Relaxed structures from a DFT study of a Ga dangling bond (backed by three N) near the interface of SiO2 on the polar faces of GaN

They can include metastable forms and reference structures, such as a clean host or a free molecule. Learned potentials proposed many of the starting structures, and made any amorphous part.

A reaction's end (Ga79H8N76O73Si33, net moment 1 μB), relaxed in r2SCAN:
269
Lattice="11.4786 0 0 -0.4415 11.4701 0 0.483 -0.349 25.1699" pbc="T T T"
N 2.301 8.883 0.42
N 8.461 7.239 0.497
N 4.605 11.141 0.581
N 9.382 4.217 0.677
N 6.253 4.918 0.724
N 3.227 5.77 0.694
N 0.117 6.513 0.697
N 5.415 8.047 0.664
N 1.888 0.493 0.843
N 1.014 3.507 0.828
N 10.711 9.597 0.808
N 7.73 10.385 0.818
N 10.319 1.222 0.884
N 7.199 1.959 0.871
N 4.113 2.763 0.944
Ga 8.017 5.468 1.249
Ga 1.88 7.095 1.242
Ga 10.255 7.771 1.236
Ga 4.076 9.381 1.196
Ga 3.728 0.918 1.315
Ga 11.122 4.774 1.342
Ga 5.002 6.239 1.35
Ga 7.202 8.584 1.309
Ga 1.027 10.122 1.309
Ga 6.767 0.146 1.362
Ga 8.979 2.465 1.409
Ga 2.766 4.035 1.418
Ga 0.566 1.744 1.48
Ga 5.886 3.221 1.502
Ga 9.459 10.923 1.474
N 8.062 5.538 3.237
N 1.9 7.087 3.222
N 10.251 7.819 3.224
N 4.095 9.357 3.196
N 6.759 0.161 3.322
N 3.689 0.931 3.299
N 11.147 4.765 3.3
N 4.991 6.297 3.291
N 7.193 8.577 3.261
N 1.023 10.107 3.266
N 0.587 1.723 3.396
N 8.954 2.479 3.358
N 5.878 3.232 3.414
N 2.773 4.021 3.351
N 9.42 10.885 3.395
Ga 1.921 0.421 3.928
Ga 9.374 4.277 3.941
Ga 3.22 5.818 3.924
Ga 0.121 6.568 3.875
Ga 8.51 7.302 3.92
Ga 5.417 8.091 3.9
Ga 2.354 8.854 3.907
Ga 10.741 9.582 3.932
Ga 4.55 11.12 3.935
Ga 10.289 1.213 3.992
Ga 7.199 1.94 3.99
Ga 4.095 2.719 3.972
Ga 1.003 3.518 3.974
Ga 6.32 5.038 3.958
Ga 7.639 10.357 3.953
N 0.127 6.578 5.844
N 1.909 0.428 5.874
N 10.287 1.209 5.929
N 7.188 1.958 5.928
N 4.099 2.736 5.922
N 1.003 3.512 5.906
N 9.369 4.282 5.892
N 6.311 5.045 5.907
N 3.235 5.821 5.873
N 8.509 7.32 5.889
N 5.433 8.095 5.873
N 2.359 8.867 5.868
N 10.747 9.605 5.887
N 7.638 10.367 5.908
N 4.555 11.13 5.9
Ga 3.66 0.936 6.521
Ga 0.595 1.704 6.518
Ga 8.954 2.486 6.534
Ga 5.878 3.259 6.54
Ga 2.773 4.041 6.505
Ga 11.144 4.792 6.487
Ga 4.997 6.319 6.546
Ga 1.898 7.085 6.487
Ga 10.275 7.836 6.522
Ga 1.029 10.131 6.529
Ga 9.414 10.881 6.526
Ga 6.762 0.175 6.553
Ga 8.059 5.548 6.574
Ga 7.19 8.594 6.551
Ga 4.119 9.353 6.551
N 2.763 4.065 8.44
N 11.129 4.792 8.421
N 1.905 7.095 8.427
N 6.772 0.189 8.509
N 3.658 0.95 8.47
N 0.612 1.697 8.456
N 8.946 2.481 8.464
N 5.882 3.274 8.496
N 8.039 5.548 8.544
N 5.014 6.323 8.515
N 10.263 7.852 8.491
N 7.193 8.607 8.521
N 4.133 9.356 8.529
N 1.039 10.15 8.491
N 9.426 10.887 8.471
Ga 4.085 2.766 9.01
Ga 0.978 3.507 9.031
Ga 0.147 6.562 9.028
Ga 10.306 1.226 9.073
Ga 7.194 1.986 9.148
Ga 9.383 4.25 9.111
Ga 3.231 5.846 9.109
Ga 2.333 8.854 9.117
Ga 10.761 9.645 9.117
Ga 4.554 11.179 9.101
Ga 1.916 0.452 9.201
Ga 6.279 5.031 9.243
Ga 8.493 7.327 9.16
Ga 5.461 8.075 9.205
Ga 7.676 10.392 9.158
N 4.035 2.807 10.912
N 0.939 3.535 10.942
N 10.32 1.235 10.963
N 9.367 4.217 11.035
N 3.24 5.864 11.041
N 0.148 6.585 10.95
N 7.156 1.991 11.11
N 2.364 8.85 11.063
N 10.815 9.619 11.111
N 7.73 10.405 11.097
N 4.548 11.203 11.076
N 1.96 0.449 11.224
N 8.497 7.326 11.173
N 6.244 5.015 11.289
N 5.471 8.093 11.251
Ga 2.697 4.07 11.436
Ga 10.307 7.83 11.412
Ga 4.117 9.403 11.466
Ga 11.121 4.808 11.576
Ga 6.805 0.19 11.718
Ga 3.746 1.085 11.698
Ga 8.98 2.425 11.73
Ga 5.754 3.162 11.735
Ga 9.518 10.956 11.693
Ga 0.541 1.756 11.811
Ga 8.082 5.476 11.775
Ga 1.881 7.075 11.776
Ga 7.255 8.683 11.901
Ga 1.09 10.115 11.882
Ga 4.91 6.313 11.975
O 4.82 2.121 13.214
N 2.328 4.137 13.326
H 1.774 6.947 13.29
O 10.626 -0.169 13.365
O 11.152 5.252 13.353
O 6.085 11.244 13.432
O 8.944 1.899 13.472
H 1.438 4.624 13.518
O 8.47 5.242 13.509
O 1.438 9.661 13.607
H 2.252 3.209 13.729
O 7.38 8.96 13.7
H 3.059 4.649 13.811
O 4.616 6.214 13.822
Si 9.717 0.766 14.342
Si 9.857 5.295 14.317
Si 6.941 10.336 14.459
Si 4.98 2.405 14.835
O 6.143 3.552 14.894
Si 2.312 9.453 14.93
O 3.16 8.061 14.987
O 3.408 10.659 14.96
O 8.209 11.198 15.017
Si 3.911 6.651 15.232
O 9.822 6.652 15.246
O 9.981 4.051 15.323
O 3.545 2.944 15.396
O 10.64 1.498 15.477
O 2.801 5.474 15.616
O 5.395 1.14 15.727
O 5.905 10.108 15.704
O 0.983 3.417 15.862
O 7.501 5.705 16.002
Si 4.61 11.039 15.986
Si 10.896 2.98 16.087
Si 2.497 3.95 16.137
Si 6.862 4.209 16.202
O 1.435 9.512 16.271
Si 8.68 6.794 16.386
O 4.869 6.776 16.57
O 8.281 8.366 16.594
O 7.889 3.136 16.827
O 10.448 9.89 16.911
O 5.655 4.399 17.277
Si 8.97 9.545 17.49
Si 0.452 9.595 17.52
O 4.092 10.829 17.5
O 10.377 3.019 17.64
O 2.699 3.904 17.702
O 7.979 10.807 17.732
O 9.216 6.333 17.849
Si 5.338 5.88 17.87
Si 8.822 3.026 18.158
O 0.505 8.187 18.347
O 0.922 10.81 18.508
O 6.689 6.34 18.68
O 4.128 5.747 18.936
Si 4.772 -0.155 19.027
Si 7.919 0.17 19.046
O 8.507 1.667 18.953
Si 2.788 4.829 19.013
O 9.319 9.066 19.009
O 8.421 4.26 19.146
O 1.505 5.803 19.127
Si 8.224 5.872 19.053
O 6.33 0.207 19.167
O 3.94 1.218 19.29
Si 1.011 7.274 19.59
Si 1.129 -0.16 20.043
O 3.909 10.09 20.018
O 2.841 3.691 20.14
O 1.606 1.366 20.327
Si 3.07 2.103 20.348
O 2.291 7.995 20.261
Si 9.394 10.01 20.335
O 8.666 6.551 20.445
O 8.047 10.896 20.378
O 10.6 11.091 20.366
O 11.285 7.037 20.666
Si 2.797 9.367 20.952
O 1.535 10.378 21.054
Si 9.822 7.3 21.296
O 9.57 8.891 21.47
O 3.924 2.159 21.711
O 5.383 0.046 22.31
O 3.225 8.97 22.474
Si 4.848 1.464 22.812
O 9.685 6.731 22.833
O 5.753 8.969 23.367
O 4.927 4.486 23.483
O 11.083 4.585 23.52
O 2.334 5.069 23.538
O 1.112 7.666 23.498
O 6.051 2.249 23.572
O 9.786 2.239 23.599
O 8.369 4.416 23.604
O 6.992 6.581 23.639
O 1.145 1.223 23.717
O 7.806 -0.227 23.78
O 4.29 6.929 23.774
Si 2.27 8.726 23.78
O 8.348 8.658 23.795
Ga 5.624 10.703 23.758
O 9.933 10.675 23.798
Ga 6.611 4.022 23.945
Ga 0.762 5.913 23.905
Si 8.544 7.073 23.927
O 1.605 10.218 23.876
O 3.733 0.993 23.965
Si 9.799 3.78 24.022
Ga 10.876 0.915 24.08
Si 3.785 5.404 24.066
Si 5.749 7.576 24.062
Si 8.466 10.191 24.217
Si 2.315 0.291 24.255
H 7.651 1.577 25.015
H 1.506 3.107 24.974
H 11.144 9.37 24.962
H 4.682 2.448 25.1

A reaction's end (Ga79H8N76O73Si33, net moment 1 μB), relaxed in r2SCAN:
269
Lattice="11.4786 0 0 -0.4415 11.4701 0 0.483 -0.349 25.1699" pbc="T T T"
N 2.302 8.879 0.417
N 8.463 7.235 0.497
N 4.605 11.143 0.58
N 9.385 4.214 0.681
N 6.255 4.915 0.723
N 3.228 5.767 0.699
N 0.119 6.51 0.702
N 5.417 8.046 0.666
N 1.894 0.492 0.838
N 1.017 3.505 0.831
N 10.716 9.596 0.808
N 7.731 10.384 0.818
N 10.322 1.219 0.885
N 7.204 1.957 0.871
N 4.119 2.76 0.945
Ga 8.02 5.464 1.25
Ga 1.883 7.093 1.244
Ga 10.258 7.769 1.237
Ga 4.078 9.381 1.194
Ga 3.731 0.918 1.321
Ga 11.126 4.77 1.346
Ga 7.205 8.582 1.308
Ga 1.033 10.122 1.306
Ga 6.769 0.145 1.361
Ga 8.983 2.462 1.412
Ga 2.771 4.031 1.42
Ga 5.005 6.236 1.35
Ga 0.57 1.74 1.479
Ga 5.891 3.22 1.503
Ga 9.462 10.921 1.474
N 8.071 5.534 3.24
N 1.907 7.085 3.225
N 10.259 7.817 3.227
N 4.102 9.355 3.196
N 6.766 0.159 3.322
N 3.695 0.93 3.303
N 11.155 4.762 3.304
N 4.999 6.294 3.292
N 7.202 8.574 3.26
N 1.031 10.107 3.265
N 0.595 1.72 3.397
N 8.963 2.476 3.362
N 5.886 3.229 3.416
N 2.78 4.018 3.353
N 9.428 10.884 3.396
Ga 1.927 0.419 3.932
Ga 9.384 4.274 3.947
Ga 3.227 5.816 3.925
Ga 0.129 6.565 3.879
Ga 8.518 7.299 3.92
Ga 5.425 8.089 3.898
Ga 2.361 8.853 3.907
Ga 10.75 9.58 3.933
Ga 4.558 11.118 3.934
Ga 10.299 1.211 3.997
Ga 7.208 1.938 3.992
Ga 4.103 2.717 3.975
Ga 1.011 3.515 3.978
Ga 6.328 5.035 3.96
Ga 7.648 10.354 3.952
N 1.918 0.428 5.88
N 10.303 1.207 5.936
N 7.202 1.956 5.929
N 4.11 2.735 5.924
N 1.016 3.509 5.911
N 9.384 4.278 5.9
N 6.324 5.043 5.909
N 3.247 5.818 5.874
N 0.141 6.572 5.85
N 8.522 7.316 5.888
N 5.445 8.092 5.871
N 2.37 8.865 5.869
N 10.759 9.603 5.889
N 7.652 10.365 5.907
N 4.565 11.129 5.899
Ga 3.671 0.936 6.524
Ga 0.608 1.706 6.532
Ga 8.968 2.482 6.541
Ga 5.891 3.256 6.54
Ga 2.785 4.04 6.509
Ga 11.16 4.787 6.498
Ga 5.01 6.317 6.546
Ga 1.912 7.083 6.489
Ga 10.287 7.833 6.522
Ga 7.204 8.591 6.549
Ga 4.132 9.351 6.547
Ga 1.042 10.13 6.534
Ga 9.427 10.879 6.53
Ga 6.775 0.172 6.55
Ga 8.073 5.545 6.577
N 2.779 4.066 8.445
N 11.153 4.784 8.437
N 1.925 7.093 8.43
N 6.788 0.184 8.504
N 3.672 0.951 8.472
N 0.631 1.705 8.477
N 8.965 2.475 8.473
N 5.896 3.269 8.495
N 8.059 5.543 8.547
N 5.029 6.32 8.514
N 10.28 7.849 8.489
N 7.212 8.601 8.518
N 4.149 9.353 8.522
N 1.055 10.15 8.497
N 9.443 10.886 8.476
Ga 4.099 2.767 9.013
Ga 0.165 6.562 9.027
Ga 10.325 1.221 9.089
Ga 7.208 1.979 9.144
Ga 1.008 3.514 9.057
Ga 9.402 4.244 9.121
Ga 3.249 5.842 9.117
Ga 2.352 8.853 9.117
Ga 10.776 9.639 9.12
Ga 4.57 11.176 9.092
Ga 1.935 0.451 9.21
Ga 6.295 5.027 9.24
Ga 8.513 7.323 9.164
Ga 5.479 8.073 9.2
Ga 7.69 10.386 9.156
N 4.051 2.808 10.916
N 0.175 6.582 10.943
N 10.352 1.228 10.982
N 0.972 3.53 10.99
N 9.39 4.207 11.046
N 7.174 1.98 11.104
N 3.261 5.86 11.051
N 2.388 8.852 11.065
N 10.829 9.611 11.107
N 7.741 10.398 11.093
N 4.561 11.2 11.058
N 1.977 0.454 11.229
N 8.52 7.318 11.176
N 5.493 8.091 11.236
N 6.259 5.008 11.275
Ga 10.331 7.819 11.427
Ga 2.758 4.077 11.497
Ga 4.145 9.402 11.466
Ga 11.14 4.819 11.597
Ga 6.815 0.181 11.716
Ga 3.773 1.077 11.701
Ga 8.992 2.413 11.734
Ga 5.779 3.155 11.726
Ga 9.525 10.939 11.701
Ga 0.566 1.741 11.793
Ga 8.092 5.468 11.771
Ga 1.901 7.078 11.773
Ga 7.271 8.674 11.902
Ga 1.102 10.11 11.875
Ga 4.936 6.315 11.972
O 4.847 2.063 13.178
H 0.616 1.946 13.328
N 2.139 4.103 13.31
O 11.077 5.357 13.341
H 1.774 6.94 13.284
O 6.043 11.182 13.408
O 10.11 11.215 13.401
O 8.917 1.856 13.462
O 8.404 5.215 13.516
H 1.639 4.929 13.649
O 1.386 9.627 13.599
H 1.694 3.264 13.69
O 7.374 8.933 13.704
O 4.679 6.281 13.802
Si 9.796 5.301 14.316
Si 9.667 0.721 14.354
Si 6.9 10.299 14.457
Si 4.936 2.378 14.796
O 6.09 3.533 14.884
Si 2.267 9.424 14.919
O 3.358 10.636 14.939
O 3.115 8.035 14.977
O 8.134 11.19 15.041
Si 3.878 6.621 15.174
O 3.475 2.908 15.282
O 9.955 4.026 15.278
O 9.753 6.641 15.262
O 10.577 1.464 15.493
O 2.741 5.439 15.46
O 5.335 1.119 15.71
O 5.848 10.073 15.688
O 0.935 3.384 15.836
Si 2.458 3.933 16.035
O 7.439 5.684 16.005
Si 4.56 11.015 15.965
Si 10.848 2.956 16.07
Si 6.811 4.182 16.194
O 1.391 9.493 16.26
Si 8.61 6.778 16.394
O 4.782 6.705 16.557
O 8.212 8.349 16.602
O 7.853 3.114 16.804
O 10.399 9.857 16.897
O 5.617 4.355 17.285
Si 8.922 9.523 17.485
Si 0.405 9.569 17.506
O 4.051 10.795 17.481
O 10.331 3.019 17.625
O 2.707 3.937 17.598
O 7.937 10.787 17.729
Si 5.282 5.837 17.864
O 9.156 6.317 17.853
Si 8.775 3.009 18.143
O 0.464 8.16 18.332
O 0.871 10.783 18.499
O 6.631 6.316 18.673
O 8.462 1.649 18.938
O 4.085 5.71 18.945
Si 4.731 -0.195 19.009
Si 7.876 0.15 19.041
Si 2.741 4.795 18.954
O 9.277 9.046 19.003
O 8.363 4.236 19.135
O 1.453 5.764 19.08
Si 8.165 5.848 19.053
O 6.286 0.175 19.159
O 3.896 1.176 19.264
Si 0.971 7.234 19.563
Si 1.089 -0.207 20.042
O 3.864 10.052 20
O 2.763 3.63 20.055
O 2.261 7.935 20.238
Si 3.038 2.063 20.325
Si 9.352 9.989 20.329
O 1.586 1.306 20.353
O 8.617 6.523 20.446
O 8.007 10.879 20.374
O 10.559 11.069 20.366
O 11.244 7.005 20.642
Si 2.76 9.311 20.929
O 1.481 10.299 21.035
Si 9.786 7.273 21.281
O 9.531 8.865 21.459
O 3.924 2.165 21.67
O 5.357 0.041 22.308
O 3.207 8.925 22.448
Si 4.837 1.474 22.789
O 9.668 6.716 22.825
O 5.738 8.972 23.373
O 6.053 2.249 23.542
O 4.92 4.478 23.491
O 11.081 4.583 23.522
O 2.331 5.073 23.541
O 1.091 7.672 23.511
O 9.783 2.236 23.603
O 8.368 4.413 23.61
O 6.985 6.578 23.64
O 1.138 1.218 23.716
O 7.803 -0.233 23.777
O 4.29 6.925 23.779
Si 2.268 8.719 23.772
O 8.341 8.652 23.799
Ga 5.617 10.71 23.752
O 9.93 10.669 23.796
Ga 6.608 4.016 23.942
Ga 0.757 5.913 23.908
Si 8.539 7.066 23.927
O 1.635 10.224 23.862
O 3.721 1.03 23.951
Si 9.798 3.777 24.025
Ga 10.871 0.909 24.081
Si 3.783 5.402 24.071
Si 5.746 7.576 24.064
Si 2.32 0.299 24.25
Si 8.463 10.186 24.216
H 7.66 1.576 25.014
H 1.509 3.106 24.976
H 11.146 9.366 24.961
H 4.68 2.441 25.099

A reaction's end (Ga79H8N76O73Si33, net moment 1 μB), relaxed in r2SCAN:
269
Lattice="11.4786 0 0 -0.4415 11.4701 0 0.483 -0.349 25.1699" pbc="T T T"
N 2.337 8.853 0.411
N 8.493 7.209 0.503
N 4.633 11.124 0.581
N 9.421 4.19 0.678
N 6.29 4.891 0.721
N 3.262 5.741 0.697
N 0.153 6.485 0.702
N 5.448 8.025 0.665
N 1.929 0.469 0.831
N 1.052 3.476 0.829
N 10.748 9.57 0.807
N 7.761 10.368 0.833
N 10.356 1.194 0.885
N 7.24 1.934 0.872
N 4.156 2.732 0.946
Ga 1.918 7.069 1.244
Ga 10.292 7.743 1.241
Ga 4.109 9.358 1.195
Ga 3.761 0.892 1.328
Ga 11.162 4.744 1.347
Ga 8.056 5.438 1.254
Ga 5.04 6.213 1.348
Ga 7.236 8.56 1.313
Ga 1.069 10.094 1.298
Ga 6.797 0.125 1.367
Ga 9.02 2.438 1.416
Ga 2.806 4.004 1.417
Ga 0.604 1.712 1.481
Ga 5.927 3.196 1.503
Ga 9.497 10.897 1.479
N 8.113 5.503 3.239
N 1.946 7.054 3.224
N 10.298 7.783 3.228
N 4.14 9.323 3.195
N 6.806 0.129 3.326
N 3.731 0.894 3.306
N 2.818 3.985 3.349
N 11.196 4.729 3.303
N 5.04 6.264 3.288
N 7.241 8.542 3.264
N 1.069 10.072 3.259
N 0.632 1.684 3.4
N 9.005 2.444 3.366
N 5.928 3.199 3.415
N 9.469 10.851 3.4
Ga 1.962 0.379 3.935
Ga 9.425 4.244 3.95
Ga 3.269 5.784 3.92
Ga 0.17 6.532 3.883
Ga 8.558 7.266 3.929
Ga 5.465 8.057 3.902
Ga 2.399 8.82 3.91
Ga 10.79 9.544 3.934
Ga 4.599 11.082 3.934
Ga 10.337 1.176 4.007
Ga 7.25 1.906 3.993
Ga 4.143 2.684 3.968
Ga 1.05 3.481 3.977
Ga 6.372 5.007 3.96
Ga 7.688 10.321 3.956
N 1.957 0.375 5.887
N 7.253 1.916 5.929
N 4.156 2.692 5.914
N 1.06 3.465 5.911
N 9.431 4.245 5.899
N 6.376 5.011 5.906
N 3.295 5.78 5.865
N 0.186 6.531 5.852
N 8.568 7.277 5.895
N 5.491 8.055 5.873
N 2.412 8.826 5.872
N 10.803 9.557 5.888
N 7.7 10.324 5.911
N 4.616 11.084 5.895
N 10.343 1.164 5.952
Ga 3.72 0.887 6.501
Ga 0.654 1.663 6.529
Ga 9.013 2.458 6.545
Ga 5.94 3.222 6.521
Ga 2.833 4.002 6.494
Ga 11.205 4.747 6.505
Ga 5.055 6.279 6.547
Ga 1.96 7.039 6.492
Ga 10.334 7.79 6.539
Ga 1.074 10.074 6.549
Ga 9.475 10.822 6.54
Ga 6.824 0.13 6.551
Ga 8.123 5.509 6.596
Ga 7.251 8.55 6.56
Ga 4.176 9.308 6.552
N 3.726 0.888 8.446
N 2.839 4.018 8.424
N 11.212 4.732 8.44
N 1.983 7.039 8.426
N 6.843 0.142 8.506
N 0.679 1.647 8.487
N 9.016 2.46 8.484
N 5.95 3.235 8.464
N 5.078 6.278 8.511
N 10.332 7.792 8.493
N 7.264 8.562 8.525
N 4.197 9.307 8.527
N 1.08 10.074 8.524
N 9.5 10.814 8.491
N 8.121 5.5 8.568
Ga 10.341 1.161 9.033
Ga 4.157 2.713 8.97
Ga 1.082 3.479 9.042
Ga 0.218 6.514 9.045
Ga 2.004 0.37 9.149
Ga 7.249 1.95 9.121
Ga 3.301 5.784 9.126
Ga 2.405 8.791 9.124
Ga 4.625 11.127 9.093
Ga 9.478 4.228 9.172
Ga 6.345 4.988 9.232
Ga 8.575 7.29 9.204
Ga 5.534 8.027 9.206
Ga 10.805 9.541 9.211
Ga 7.743 10.341 9.172
N 4.152 2.711 10.846
N 10.357 1.179 10.946
N 0.272 6.515 10.924
N 1.081 3.452 10.979
N 7.229 1.959 11.07
N 9.493 4.22 11.134
N 3.322 5.792 11.056
N 2.439 8.807 11.077
N 7.806 10.381 11.116
N 4.612 11.151 11.064
N 2.033 0.384 11.239
N 8.544 7.292 11.165
N 5.546 8.054 11.24
N 10.838 9.493 11.218
N 6.293 4.966 11.256
Ga 0.635 1.665 11.389
Ga 4.195 9.352 11.466
Ga 2.9 3.965 11.602
Ga 6.87 0.164 11.689
Ga 3.841 1.044 11.704
Ga 9.022 2.42 11.695
Ga 5.827 3.123 11.703
Ga 11.271 4.823 11.708
Ga 10.38 7.621 11.722
Ga 8.107 5.469 11.781
Ga 1.968 7.009 11.756
Ga 9.594 10.896 11.764
Ga 7.326 8.643 11.905
Ga 1.128 10.022 11.884
Ga 4.978 6.276 11.986
O 10.464 6.347 13.15
O 4.867 2.08 13.18
H 1.74 4.387 13.315
H 1.808 6.926 13.271
O 6.561 -0.17 13.413
O 10.701 0.06 13.383
O 8.882 1.99 13.444
N 0.714 4.439 13.439
O 8.116 5.332 13.59
O 1.373 9.67 13.634
O 7.42 9.012 13.704
H 0.464 3.546 13.848
O 4.691 6.408 13.814
H 0.556 5.147 14.145
Si 9.678 0.902 14.34
Si 9.49 5.742 14.307
Si 6.96 10.391 14.442
Si 4.841 2.44 14.788
O 5.907 3.671 14.946
O 3.388 10.651 14.942
O 8.677 -0.207 14.992
O 3.034 8.063 15.032
Si 2.25 9.479 14.954
O 10.094 4.433 15.094
O 3.335 2.908 15.215
Si 3.824 6.659 15.16
O 2.701 5.449 15.333
O 9.447 6.949 15.377
O 10.475 1.78 15.468
O 5.277 1.203 15.721
O 5.91 10.2 15.68
O 0.864 3.525 15.947
Si 10.736 3.275 16.049
Si 2.419 3.994 16.008
Si 4.581 11.081 15.959
O 7.241 5.841 16.09
Si 6.655 4.314 16.236
O 1.36 9.629 16.283
Si 8.348 6.976 16.536
O 4.653 6.727 16.595
O 7.781 3.281 16.756
O 7.974 8.539 16.781
O 10.329 9.879 16.874
O 5.543 4.43 17.412
Si 0.336 9.611 17.505
Si 8.863 9.673 17.544
O 4.095 10.824 17.477
O 10.184 3.36 17.579
O 2.741 4.062 17.56
O 7.962 10.997 17.758
Si 5.16 5.924 17.936
O 8.987 6.473 17.936
Si 8.651 3.203 18.135
O 0.411 8.166 18.263
O 0.752 10.797 18.552
O 6.483 6.469 18.75
O 8.408 1.831 18.93
Si 4.732 -0.161 19.007
Si 2.672 4.843 18.963
O 3.978 5.807 19.028
Si 7.862 0.318 19.075
O 1.355 5.777 19.099
Si 8.008 5.987 19.135
O 9.267 9.22 19.054
O 6.271 0.271 19.192
O 3.855 1.187 19.24
O 8.182 4.374 19.162
Si 0.897 7.276 19.53
O 2.726 3.643 20.024
O 3.866 10.067 19.979
Si 1.07 -0.17 20.099
O 2.193 7.987 20.183
Si 3.032 2.086 20.319
O 1.578 1.342 20.378
Si 9.32 10.121 20.406
O 8.008 11.063 20.41
O 8.501 6.636 20.52
O 10.559 11.152 20.519
O 11.153 7.109 20.599
Si 2.755 9.324 20.904
O 1.508 10.345 21.056
Si 9.722 7.366 21.301
O 9.442 8.952 21.502
O 3.959 2.181 21.639
O 5.363 0.034 22.308
O 3.219 8.882 22.403
Si 4.855 1.479 22.773
O 9.683 6.753 22.825
O 5.733 8.96 23.375
O 6.081 2.241 23.522
O 4.951 4.468 23.483
O 11.097 4.585 23.511
O 2.358 5.05 23.541
O 1.123 7.653 23.506
O 9.816 2.221 23.598
O 8.401 4.408 23.609
O 6.999 6.556 23.639
O 1.157 1.181 23.708
O 7.822 -0.253 23.781
O 4.306 6.91 23.781
O 8.323 8.629 23.839
Si 2.312 8.69 23.755
O 9.944 10.641 23.806
Ga 5.632 10.703 23.751
O 3.733 1.051 23.934
Ga 6.639 4.004 23.939
Ga 0.788 5.896 23.911
Si 8.551 7.044 23.942
O 1.703 10.204 23.853
Si 9.829 3.762 24.023
Ga 10.892 0.884 24.081
Si 3.81 5.383 24.07
Si 5.765 7.563 24.064
Si 2.353 0.282 24.242
Si 8.478 10.166 24.233
H 7.698 1.551 25.015
H 1.544 3.076 24.975
H 11.174 9.337 24.96
H 4.716 2.406 25.1
